Relaxed crystal structures

Y2Al3Si4 (Cmce), relaxed in r2SCAN:
{"group": "Cmce", "cell": {"a": 5.8, "b": 14.636, "c": 7.712}, "sites": [["Y", "8f", 0, 0.1136, 0.4175], ["Al", "4a", 0, 0, 0], ["Al", "8e", 0.25, 0.2836, 0.25], ["Si", "8e", 0.25, 0.4531, 0.25], ["Si", "8f", 0, 0.1863, 0.0508]]}
